Relaxed structures: amorphous Si63Al27B10 oxynitride with 58% N

A learned potential made each cell by melting and quenching, and DFT then relaxed it at 0 K.

A cell of the glass, with its volume free (Al12B4N34O25Si26), relaxed in r2SCAN+rVV10:
101
Lattice="10.3775 0 0 0 10.3775 0 0 0 10.3775" pbc="T T T"
O 9.02 3.042 0.022
O 7.988 0.489 0.051
B 7.764 9.504 0.513
O 5.211 5.102 0.612
O 5 0.523 0.797
O 4.789 8.277 0.789
Al 4.201 6.46 0.929
Al 8.023 2.035 0.978
Si 2.526 2.37 1.048
N 0.478 8.786 1.046
Si 1.888 9.746 1.128
N 1.415 1.032 1.167
N 6.459 2.837 1.392
O 1.74 3.689 1.476
Si 9.22 5.761 1.462
Si 6.221 4.527 1.767
N 7.563 5.625 1.799
N 7.326 9.169 1.849
Si 5.343 1.678 1.91
O 3.829 2.397 2.198
B 10.267 8.61 2.32
O 2.932 9.544 2.315
O 8.634 1.07 2.475
Al 7.488 7.352 2.544
N 9.37 7.405 2.518
Al 0.13 0.952 2.639
N 10.226 5.036 2.634
Al 4.245 8.493 2.584
N 4.022 6.75 2.659
Si 1.071 3.916 2.96
Si 7.434 0.003 3.097
N 0.26 9.597 3.345
N 5.99 0.958 3.357
N 5.472 4.593 3.352
N 0.505 2.446 3.6
Al 3.921 3.656 3.704
Si 10.132 6.371 3.708
Si 4.945 6.144 3.897
N 2.311 4.501 3.977
N 1.257 7.096 4.076
N 6.606 6.868 4.22
N 4.979 8.876 4.216
Si 1.118 8.737 4.574
N 7.724 9.531 4.614
O 4.455 2.606 4.922
Si 2.244 5.926 4.939
Si 5.422 1.349 4.988
Si 6.416 8.421 4.98
O 2.647 9.036 5.04
B 3.945 9.492 4.975
N 9.198 6.101 5.085
Si 0.5 2.058 5.246
Al 7.492 5.327 5.181
N 3.922 6.227 5.333
O 1.729 1.007 5.431
O 8.038 3.665 5.358
N 9.357 1.292 5.615
Si 9.001 10.004 5.718
N 4.321 0.232 5.757
N 10.366 8.926 5.864
O 6.68 1.481 6.003
Si 8.066 2.319 6.201
B 10.006 6.137 6.235
O 0.91 3.165 6.338
N 1.065 5.803 6.312
Si 2.95 0.913 6.47
O 6.376 5.36 6.566
O 6.101 8.178 6.646
Al 4.59 7.093 6.791
O 3.325 2.234 7.273
Si 1.138 4.434 7.323
Si 9.84 8.314 7.354
N 8.492 9.55 7.36
N 9.352 6.681 7.498
O 2.344 10.356 7.708
O 8.232 2.44 7.839
N 3.051 7.609 7.793
N 2.679 4.614 8.13
Si 6.104 4.944 8.102
Al 6.965 8.879 8.222
N 10.145 4.244 8.341
O 4.928 6.153 8.381
Si 3.64 3.215 8.511
O 5.236 3.612 8.454
Si 2.186 8.87 8.469
Si 3.19 6.152 8.7
N 0.475 8.7 8.678
N 0.041 1.29 8.85
Si 9.12 5.546 8.796
Si 9.526 2.73 8.869
O 7.507 5.136 8.894
O 5.496 9.508 8.938
Al 9.186 10.326 8.998
Al 1.772 1.009 9.327
N 3.013 2.316 9.816
N 8.217 8.675 9.77
N 2.787 9.637 9.971
Al 9.956 7.912 10.121
O 2.855 6.416 10.228
Si 4.571 9.622 10.246
N 9.68 6.14 10.279

A cell of the glass, with its volume free (Al11B4N35O24Si27), relaxed in r2SCAN+rVV10:
101
Lattice="10.4997 0 0 0 10.4997 0 0 0 10.4997" pbc="T T T"
N 0.787 5.229 0
O 6.764 0.827 0.44
Si 0.028 1.665 0.443
Al 9.838 6.475 0.368
Si 3.766 8.398 0.364
N 5.388 5.262 0.59
O 2.313 9.021 0.676
Si 5.721 10.245 0.852
O 8.282 6.049 1.033
Si 5.774 3.637 1.069
Si 4.127 6.187 1.228
N 4.235 2.625 1.333
N 9.001 9.826 1.537
Si 1.319 5.169 1.678
N 4.27 7.785 1.9
O 6.428 9.138 1.889
N 2.95 5.278 1.961
O 0.358 6.469 2.005
N 4.582 0.119 2.137
N 10.443 1.399 2.14
B 3.82 1.356 2.324
B 9.645 0.261 2.372
Al 3.168 3.555 2.639
O 6.393 3.607 2.568
O 1.103 3.842 2.609
Si 7.887 6.23 2.585
Al 7.892 9.195 2.907
Si 4.911 9.054 2.956
O 6.34 6.457 3.148
N 2.759 1.788 3.155
N 8.625 7.596 3.286
Al 0.971 2.199 3.411
Al 10.393 7.375 3.386
N 8.445 4.955 3.644
O 1.035 8.597 3.845
O 9.199 10.45 3.817
O 7.91 2.122 3.936
Si 7.328 3.639 3.884
O 4.049 4.048 4.136
O 3.695 9.132 4.259
N 6.093 8.908 4.367
Si 6.224 7.2 4.628
Si 8.968 1.306 4.842
Si 2.409 8.264 4.771
N 10.396 2.245 4.997
Si 8.844 5.801 5.094
N 2.459 6.512 5.121
Si 3.767 5.381 5.242
N 10.26 6.778 5.189
N 6.445 3.823 5.342
Si 4.949 3.014 5.414
N 5.067 6.388 5.532
O 7.474 6.557 5.697
Al 0.043 8.695 5.658
Al 4.873 9.876 5.742
N 5.279 1.329 5.773
O 1.116 4.483 5.888
Si 10.32 3.517 6.145
O 9.046 4.557 6.129
Si 1.071 6.101 6.134
N 1.767 8.982 6.13
N 8.284 0.72 6.294
N 3.985 4.1 6.45
Al 6.244 5.294 6.456
Si 6.663 1.043 6.86
N 9.603 8.875 7.18
N 3.937 9.171 7.256
O 6.209 9.976 7.335
O 2.232 2.193 7.422
B 2.511 9.068 7.359
Si 9.163 10.456 7.637
O 0.142 0.705 7.723
O 10.292 3.169 7.73
N 0.859 6.624 7.746
Si 3.222 3.454 7.804
Si 0.842 2.042 8.243
N 6.943 2.053 8.18
O 6.09 4.891 8.211
Si 0.172 8.107 8.312
O 5.896 7.506 8.449
Si 5.248 9.005 8.358
N 1.719 8.937 8.591
N 2.277 4.509 8.73
N 4.364 2.888 8.889
Si 5.994 3.284 8.86
Al 2.046 6.247 9.165
N 8.401 10.489 9.18
Al 5.414 6.136 9.429
B 1.34 4.102 9.704
O 2.92 0.608 9.793
Si 7.675 1.629 9.794
N 9.888 8.018 9.87
Si 1.815 9.972 9.948
N 1.219 2.632 9.978
N 3.615 6.848 10.063
N 4.97 9.377 10.064
Al 3.358 2.188 10.231
N 0.332 0.117 10.318
N 6.788 3.183 10.323
O 9.124 2.217 10.371
Si 9.397 9.645 10.371

A cell of the glass, with its volume free (Al11B4N33O25Si26), relaxed in r2SCAN+rVV10:
99
Lattice="10.4694 0 0 0 10.4694 0 0 0 10.4694" pbc="T T T"
Si 5.452 3.604 0.041
N 4.147 4.644 0.033
Si 0.912 5.998 0.21
B 3.949 1.425 0.574
O 5.079 2.186 0.731
Al 3.553 6.21 0.668
O 5.632 9.034 0.817
O 8.35 0.47 0.905
O 6.693 4.233 0.889
N 0.633 7.515 0.922
N 0.085 1.669 1.028
B 7.845 3.446 1.009
Si 1.472 0.537 1.068
N 2.686 1.74 1.132
Si 1.851 8.646 1.107
Al 9.466 8.165 1.19
Al 1.444 3.02 1.348
N 3.356 7.874 1.275
O 2.075 5.608 1.57
Si 4.782 8.317 2.033
N 8.273 3.11 2.336
N 1.6 9.829 2.318
Al 9.182 1.46 2.421
N 5.628 6.883 2.484
N 8.688 8.512 2.719
O 1.667 3.749 3.051
Al 7.394 7.27 3.129
Si 1.926 5.406 3.172
O 4.269 9.323 3.251
Si 7.542 4.151 3.507
O 0.544 6.061 3.61
B 8.12 9.409 3.638
O 0.205 1.771 3.733
N 5.776 4.376 3.687
N 8.248 5.682 3.727
Si 5.014 5.921 3.795
N 8.66 0.327 3.918
Al 2.402 9.599 3.961
N 3.278 5.841 4.051
N 6.882 8.892 4.254
N 5.797 1.473 4.423
Al 5.074 10.317 4.498
Al 1.116 3.036 4.607
Si 9.755 5.667 4.593
Si 10.135 0.642 4.809
Si 5.737 3.095 4.835
O 7.527 3.178 4.921
O 0.857 10.034 4.891
O 3.36 0.301 4.967
Al 7.517 1.334 5.086
N 5.13 6.977 5.195
O 2.419 8.228 5.223
N 10.235 4.162 5.287
Si 3.404 6.874 5.518
O 9.71 6.98 5.541
Si 6.246 8.162 5.653
N 2.262 2.517 5.983
N 9.76 1.538 6.239
O 5.158 3.657 6.237
O 5.33 9.456 6.244
Si 3.063 1.033 6.432
Al 1.096 9.162 6.472
Si 9.866 3.249 6.689
O 7.379 7.713 6.708
N 9.662 9.33 6.743
N 7.389 0.628 6.757
Si 9.016 7.771 6.773
N 3.119 6.27 7.005
Si 8.988 0.341 7.319
N 4.595 1.279 7.285
B 2.003 3.17 7.258
N 2.072 0.055 7.389
Si 5.92 0.143 7.409
O 8.531 3.573 7.541
Si 4.771 2.961 7.673
O 0.717 3.456 7.681
O 9.452 6.87 8.033
O 1.462 8.226 8.039
N 3.126 3.429 8.181
Si 2.786 7.2 8.284
Si 2.261 9.602 8.783
N 5.972 3.339 8.852
Si 7.646 3.846 8.871
N 6.252 9.898 8.915
N 9.108 0.467 8.992
N 3.695 8.578 8.966
O 7.583 5.46 9.136
Si 8.732 6.576 9.45
Si 2.772 4.425 9.501
N 2.288 6.13 9.573
Si 4.915 9.466 9.839
Al 7.839 9.762 9.898
O 4.036 0.314 10.231
N 8.404 2.999 10.213
Si 9.219 1.484 10.306
O 9.845 5.641 10.281
N 8.358 8.021 10.251
N 1.535 9.844 10.287
O 1.379 4.057 10.389

A cell of the glass, with its volume free (Al11B5N34O25Si26), relaxed in r2SCAN+rVV10:
101
Lattice="10.3551 0 0 0 10.3551 0 0 0 10.3551" pbc="T T T"
Si 6.982 6.403 0.331
O 1.191 0.842 0.358
O 7.5 9.788 0.365
O 5.964 4.966 0.457
N 4.703 9.416 0.609
Si 0.061 2.017 0.731
Si 9.755 7.342 0.727
B 8.757 10.087 0.816
O 1.596 5.735 0.92
O 8.513 6.299 0.944
N 9.748 9.087 0.87
Si 7.497 2.124 1.433
B 3.511 9.647 1.415
Si 6.19 9.894 1.357
N 9.026 1.093 1.462
O 6.302 7.266 1.507
N 2.437 8.668 1.567
N 6.041 1.255 1.7
N 0.792 3.191 1.664
Al 2.52 4.135 1.68
Si 0.787 9.087 1.934
O 3.415 0.578 1.995
Si 2.249 6.927 1.996
Al 5.226 4.875 2.138
N 0.412 7.366 2.212
O 4.247 3.256 2.299
N 3.762 5.969 2.253
Si 4.579 1.64 2.448
N 7.769 3.242 2.725
N 6.556 9.296 2.87
Si 0.274 3.886 3.151
Si 6.547 7.592 3.156
N 0.575 10.1 3.23
Al 9.506 0.769 3.342
O 1.869 4.383 3.437
N 6.533 5.661 3.441
N 9.548 5.206 3.562
Si 7.937 4.653 3.7
Al 9.75 7.039 3.842
B 8.369 2.408 3.857
Si 4.052 6.439 3.898
O 2.514 7.045 3.911
O 4.77 1.232 4.065
N 9.897 2.551 4.054
O 5.135 7.615 4.062
Al 6.429 0.133 4.241
N 7.928 1.137 4.184
O 8.016 7.641 4.226
Si 1.109 9.63 4.776
O 2.709 10.042 4.879
N 4.384 5.129 4.974
N 0.487 8.019 5.002
Al 2.732 4.183 5.062
Si 3.478 1.093 5.256
N 2.411 2.394 5.278
N 7.433 4.224 5.344
Si 6.104 5.352 5.288
Si 1.759 7.009 5.447
Al 0.604 2.067 5.615
N 1.517 5.381 5.827
N 6.341 9.669 5.849
N 0.323 0.236 5.958
Al 7.448 8.254 5.967
O 2.899 7.678 6.327
O 4.417 0.997 6.548
N 6.574 6.565 6.559
Al 8.094 3.193 6.789
N 10.175 3.269 6.85
Si 5.946 0.479 6.98
Si 0.417 4.988 7.022
O 8.704 8.84 7.051
Si 10.118 9.557 7.187
N 7.038 1.797 7.299
N 9.677 6.263 7.304
O 0.78 8.24 7.712
Al 7.989 5.839 7.89
Al 2.783 8.065 8.004
Si 5.634 6.907 8.072
B 10.298 7.196 8.2
N 4.632 8.215 8.283
O 1.771 1.9 8.401
Si 0.588 3.038 8.433
N 8.042 4.126 8.387
O 4.847 5.479 8.359
N 1.203 4.601 8.537
O 0.041 10.353 8.596
N 5.669 0.353 8.726
Si 6.368 1.936 8.891
O 2.777 9.803 8.936
O 5.111 2.953 8.999
Si 1.49 0.487 9.145
N 7.015 6.875 9.105
O 2.483 6.845 9.165
Si 4.598 9.555 9.264
B 8.455 3.221 9.4
N 9.808 2.697 9.637
Si 4.787 4.396 9.559
O 10.186 7.074 9.558
Si 2.16 5.398 9.689
N 7.413 2.507 10.153
N 3.319 4.328 10.322

A cell of the glass, with its volume free (Al11B4N33O23Si25), relaxed in r2SCAN+rVV10:
96
Lattice="10.2747 0 0 0 10.2747 0 0 0 10.2747" pbc="T T T"
B 7.719 2.616 0.071
N 8.923 8.486 0.142
Si 1.373 2.328 0.214
Al 2.085 5.628 0.549
N 7.94 1.424 0.592
Al 9.38 0.047 0.696
O 4.317 3.104 0.679
Si 0.182 7.919 0.79
N 1.176 3.896 0.94
Si 4.707 4.636 0.925
N 3.375 9.213 0.922
O 7.44 6.449 1.016
Si 7.391 4.832 1.237
Si 10.101 4.817 1.153
N 2.319 1.377 1.311
Si 4.986 9.157 1.325
N 0.597 9.391 1.494
N 5.601 0.4 1.627
N 3.558 5.697 1.591
Al 4.121 1.723 1.681
N 0.481 6.361 1.708
Si 2.103 10.038 1.862
Si 7.125 1.037 2.034
N 8.796 4.198 2.026
N 5.975 4.582 2.119
O 5.187 7.873 2.273
O 8.332 10.171 2.378
Si 4.05 6.765 2.815
N 7.151 2.227 3.328
N 4.317 1.756 3.532
Al 1.075 6.458 3.482
O 9.031 7.838 3.538
Si 8.367 3.562 3.591
N 2.644 7.307 3.583
N 2.405 9.979 3.571
Si 6.007 4.93 3.782
Si 8.426 9.302 3.778
O 4.934 6.087 4.056
N 7.627 5.002 4.242
Si 2.956 1.129 4.294
B 0.783 3.289 4.334
O 1.227 4.704 4.28
O 6.936 9.123 4.258
Si 5.734 2.048 4.366
N 1.778 2.346 4.585
N 9.645 3.159 4.643
Al 8.644 6.493 4.629
Si 2.794 8.63 4.61
O 5.456 3.696 4.84
O 9.297 10.256 4.811
O 4.303 8.871 5.125
N 0.211 6.56 5.231
B 0.756 5.285 5.528
Al 5.849 9.469 5.52
N 5.961 1.053 5.723
N 3.102 0.827 6.061
N 1.975 8.553 6.15
O 8.054 6.972 6.154
Si 9.446 0.587 6.301
Si 2.136 2.205 6.278
Al 4.902 4.058 6.539
Al 9.489 3.214 6.572
Al 0.252 8.047 6.608
O 0.781 4.483 6.686
O 8.265 1.718 6.833
N 3.128 3.58 6.79
N 0.465 1.765 6.921
O 5.729 5.659 7.044
Si 6.785 6.947 7.128
N 6.268 8.53 7.103
Si 2.815 9.744 7.057
Si 6.525 1.66 7.196
N 9.768 9.656 7.418
O 8.705 4.45 7.546
N 6.03 3.163 7.617
Si 2.111 4.155 7.985
O 0.067 6.742 7.952
O 4.034 9.065 8.284
O 6.198 0.546 8.399
Si 0.466 0.577 8.372
Si 5.68 9.288 8.443
N 1.989 10.203 8.446
Si 9.061 5.724 8.453
Al 6.366 4.6 8.676
N 7.552 6.545 8.674
B 1.25 6.629 8.829
N 2.132 5.549 8.874
O 1.899 2.88 8.963
Al 2.637 8.977 9.593
O 5.183 5.266 9.783
N 0.088 1.265 9.873
O 9.602 5.367 9.925
N 1.425 7.582 9.861
O 6.092 8.562 9.971
N 7.396 3.877 10.064
Si 7.563 7.558 10.121

A cell of the glass, with its volume free (Al11B4N33O25Si26), relaxed in r2SCAN+rVV10:
99
Lattice="10.2831 0 0 0 10.2831 0 0 0 10.2831" pbc="T T T"
N 6.604 3.289 0.189
Si 2.65 9.487 0.317
N 0.737 2.228 0.42
N 9.314 4.61 0.389
O 1.934 4.671 0.435
N 3.921 2.194 0.521
N 8.438 7.451 0.603
Al 9.339 1.429 0.661
Si 4.583 7.311 0.799
Si 9.563 8.759 0.767
N 3.537 6.019 0.9
Si 2.287 1.95 1.185
Si 7.961 3.885 1.168
N 3.836 8.743 1.237
N 6.436 9.505 1.297
Si 5.342 2.803 1.381
N 9.257 10.203 1.613
N 2.175 0.212 1.758
O 5.84 6.798 1.789
Al 7.231 7.98 1.848
O 8.629 2.568 1.94
O 0.533 8.169 1.862
Si 3.111 4.654 2.085
B 5.88 0.176 2.185
N 6.15 1.607 2.267
N 4.801 4.203 2.276
N 2.355 3.098 2.429
O 7.35 4.796 2.413
Al 0.436 0.061 2.609
Si 3.472 9.432 2.74
Si 5.876 5.402 2.823
O 8.089 8.005 3.308
N 4.942 9.996 3.344
Al 7.65 1.88 3.373
Si 0.938 7.909 3.462
O 2.646 5.443 3.609
N 2.632 8.249 3.625
Si 1.579 2.671 3.873
N 0.72 1.232 3.962
O 7.475 0.153 4.117
O 0.517 3.9 4.112
N 0.052 9.271 4.243
N 5.423 6.188 4.272
Al 3.65 6.863 4.375
Si 8.501 9.106 4.378
N 0.447 6.683 4.477
Si 5.773 0.341 4.737
Si 1.217 5.225 4.69
B 0.958 0.099 4.818
O 8.127 2.532 4.895
O 5.565 1.912 4.983
O 2.749 2.507 4.977
N 2.083 10.196 5.735
Si 5.753 5.759 5.921
N 8.325 8.418 5.892
Al 9.946 7.484 6.028
O 7.205 5.103 6.113
N 5.788 9.727 6.139
N 3.251 7.063 6.17
Si 2.525 1.545 6.296
N 1.634 4.765 6.292
Si 8.229 2.294 6.502
Al 5.145 2.851 6.478
N 4.561 4.681 6.502
Si 2.447 8.658 6.568
Si 6.913 8.612 6.808
O 8.898 0.855 6.884
O 9.539 6.095 6.867
O 5.883 7.157 6.949
O 1.155 2.124 6.967
Si 3.052 5.44 6.969
N 9.198 3.589 7.077
N 3.895 1.702 7.197
Si 0.607 3.636 7.17
Si 8.398 5.088 7.228
N 0.941 8.221 7.17
Al 4.817 0.213 7.526
N 6.749 2.513 7.472
O 3.694 9.015 7.661
Al 4.361 7.343 8.039
N 7.27 9.122 8.359
Al 8.751 10.21 8.353
N 3.187 5.914 8.634
O 0.895 4.081 8.679
O 7.9 5.644 8.716
Si 0.676 8.113 8.81
Si 6.766 2.127 9.131
N 5.491 0.82 9.283
O 0.11 6.67 9.337
O 8.243 1.354 9.509
N 9.982 9.338 9.465
O 3.107 0.361 9.559
O 5.195 7.767 9.609
O 2.038 8.309 9.712
B 4.194 1.199 9.829
Al 6.253 9.386 9.804
Si 8.944 6.166 9.885
B 2.863 5.585 9.993
Si 0.552 3.861 10.217
